Relaxed crystal structures

Li9Mg3Zn2 (Immm), relaxed in r2SCAN+rVV10:
{"group": "Immm", "cell": {"a": 4.705, "b": 9.647, "c": 11.398}, "sites": [["Li", "2a", 0, 0, 0], ["Li", "8l", 0, 0.1407, 0.3713], ["Li", "8l", 0, 0.2172, 0.1347], ["Mg", "2d", 0.5, 0, 0.5], ["Mg", "4j", 0.5, 0, 0.2162], ["Zn", "4h", 0, 0.3658, 0.5]]}

Li2MgPb (Fm-3m), relaxed in PBEsol:
{"group": "Fm-3m", "cell": {"a": 6.739}, "sites": [["Li", "8c", 0.25, 0.25, 0.25], ["Mg", "4a", 0, 0, 0], ["Pb", "4b", 0.5, 0.5, 0.5]]}

Li3CeBi2 (P-3m1), relaxed in r2SCAN+rVV10:
{"group": "P-3m1", "cell": {"a": 4.693, "c": 7.5}, "sites": [["Li", "1a", 0, 0, 0], ["Li", "2d", "1/3", "2/3", 0.1431], ["Ce", "1b", 0, 0, 0.5], ["Bi", "2d", "1/3", "2/3", 0.7541]]}

Li2MgTl (Fm-3m), relaxed in r2SCAN+rVV10:
{"group": "Fm-3m", "cell": {"a": 6.673}, "sites": [["Li", "8c", 0.25, 0.25, 0.25], ["Mg", "4a", 0, 0, 0], ["Tl", "4b", 0.5, 0.5, 0.5]]}

Li3Pb (Fm-3m), relaxed in r2SCAN+rVV10:
{"group": "Fm-3m", "cell": {"a": 6.636}, "sites": [["Li", "8c", 0.25, 0.25, 0.25], ["Li", "4a", 0, 0, 0], ["Pb", "4b", 0.5, 0.5, 0.5]]}

Li2CdSn (Fm-3m), relaxed in r2SCAN+rVV10:
{"group": "Fm-3m", "cell": {"a": 6.64}, "sites": [["Li", "8c", 0.25, 0.25, 0.25], ["Cd", "4a", 0, 0, 0], ["Sn", "4b", 0.5, 0.5, 0.5]]}

Li2CdGe (Fm-3m), relaxed in r2SCAN+rVV10:
{"group": "Fm-3m", "cell": {"a": 6.351}, "sites": [["Li", "8c", 0.25, 0.25, 0.25], ["Cd", "4a", 0, 0, 0], ["Ge", "4b", 0.5, 0.5, 0.5]]}

LiZnGe (P-6m2), relaxed in r2SCAN+rVV10:
{"group": "P-6m2", "cell": {"a": 4.217, "c": 9.288}, "sites": [["Li", "1a", 0, 0, 0], ["Li", "2g", 0, 0, 0.3334], ["Zn", "1d", "1/3", "2/3", 0.5], ["Zn", "2i", "2/3", "1/3", 0.2069], ["Ge", "1f", "2/3", "1/3", 0.5], ["Ge", "2h", "1/3", "2/3", 0.1361]]}

LiGaGe (P63mc), relaxed in r2SCAN+rVV10:
{"group": "P6_3mc", "cell": {"a": 4.158, "c": 6.76}, "sites": [["Li", "2a", 0, 0, 0], ["Ga", "2b", "1/3", "2/3", 0.2008], ["Ge", "2b", "1/3", "2/3", 0.8162]]}

Li2ZnGe (F-43m), relaxed in r2SCAN+rVV10:
{"group": "F-43m", "cell": {"a": 6.076}, "sites": [["Li", "4a", 0, 0, 0], ["Li", "4c", 0.25, 0.25, 0.25], ["Zn", "4b", 0.5, 0.5, 0.5], ["Ge", "4d", 0.75, 0.75, 0.75]]}

Li2CuSn (F-43m), relaxed in r2SCAN+rVV10:
{"group": "F-43m", "cell": {"a": 6.232}, "sites": [["Li", "4a", 0, 0, 0], ["Li", "4c", 0.25, 0.25, 0.25], ["Cu", "4b", 0.5, 0.5, 0.5], ["Sn", "4d", 0.75, 0.75, 0.75]]}

LiCoAs (P4/nmm), relaxed in r2SCAN+rVV10:
{"group": "P4/nmm", "origin": 2, "cell": {"a": 3.691, "c": 6.088}, "sites": [["Li", "2c", 0.25, 0.25, 0.3325], ["Co", "2a", 0.75, 0.25, 0], ["As", "2c", 0.25, 0.25, 0.7694]]}
